Relaxed surfaces of Ge8Te7Se (R3m)

Miller indices refer to the conventional cell with roughly a = 8.4 Å, c = 22.1 Å. A slab's termination, or an adsorbate's site, needn't be the most stable one. Unless it was free, the lattice is the bulk crystal's, which may come from another functional.

A (11-20) slab (40 Ge, 5 Se and 35 Te atoms), relaxed in r2SCAN+rVV10 with the first 24 atoms held:
80
Lattice="8.6502 0 0 0.7178 11.9553 0 0 0 34.9733" pbc="T T F"
Ge 2.283 3.02 15.314
Te 2.446 0.19 15.418
Te 6.771 0.189 15.414
Ge 6.674 3.005 15.432
Te 2.805 6.167 15.417
Te 7.13 6.167 15.414
Ge 2.708 8.982 15.4
Ge 6.967 8.997 15.517
Ge 0.001 0 17.487
Te 0.465 3.175 17.487
Te 4.798 3.184 17.487
Ge 4.707 5.97 17.487
Ge 8.997 5.97 17.487
Te 0.823 9.154 17.487
Se 5.253 9.225 17.487
Ge 5.081 11.84 17.487
Ge 6.674 3.005 19.542
Ge 6.967 8.997 19.456
Te 2.446 0.19 19.555
Te 6.771 0.189 19.559
Te 2.805 6.167 19.556
Te 7.13 6.167 19.56
Ge 2.708 8.982 19.574
Ge 2.283 3.02 19.659
Te 6.859 0.258 7.116
Te 7.162 6.263 7.139
Ge 7.014 2.965 7.441
Ge 7.312 8.977 7.515
Te 0.54 3.163 9.126
Te 0.932 9.135 9.088
Te 4.949 3.309 9.214
Ge 8.989 5.928 9.171
Ge 5.252 6.051 9.202
Ge 0.735 11.898 9.181
Ge 5.662 11.892 9.172
Se 5.499 9.339 9.251
Ge 6.793 3.038 11.236
Ge 7.141 9.029 11.215
Te 2.457 0.21 11.265
Te 6.799 0.213 11.268
Te 2.803 6.171 11.265
Te 7.143 6.198 11.273
Ge 2.722 8.903 11.328
Ge 2.314 2.946 11.419
Te 4.796 3.186 13.317
Ge 4.683 5.974 13.311
Te 5.166 9.167 13.314
Ge 5.036 11.952 13.312
Se 0.579 3.254 13.352
Ge 0.609 5.824 13.37
Te 0.85 9.179 13.355
Ge 0.949 11.933 13.379
Se 0.579 3.254 21.622
Ge 0.609 5.824 21.603
Te 0.85 9.179 21.618
Ge 0.949 11.933 21.594
Te 4.796 3.186 21.656
Ge 4.683 5.974 21.662
Te 5.166 9.167 21.659
Ge 5.036 11.952 21.661
Ge 2.314 2.946 23.555
Ge 2.722 8.903 23.646
Te 2.457 0.21 23.709
Te 6.799 0.213 23.705
Ge 6.793 3.038 23.737
Te 2.803 6.171 23.709
Te 7.143 6.198 23.7
Ge 7.141 9.029 23.759
Se 5.499 9.339 25.722
Te 0.54 3.163 25.848
Te 4.949 3.309 25.759
Ge 8.989 5.928 25.803
Ge 5.252 6.051 25.771
Ge 0.735 11.898 25.793
Ge 5.662 11.892 25.801
Te 0.932 9.135 25.886
Ge 7.014 2.965 27.532
Ge 7.312 8.977 27.458
Te 7.162 6.263 27.834
Te 6.859 0.258 27.857
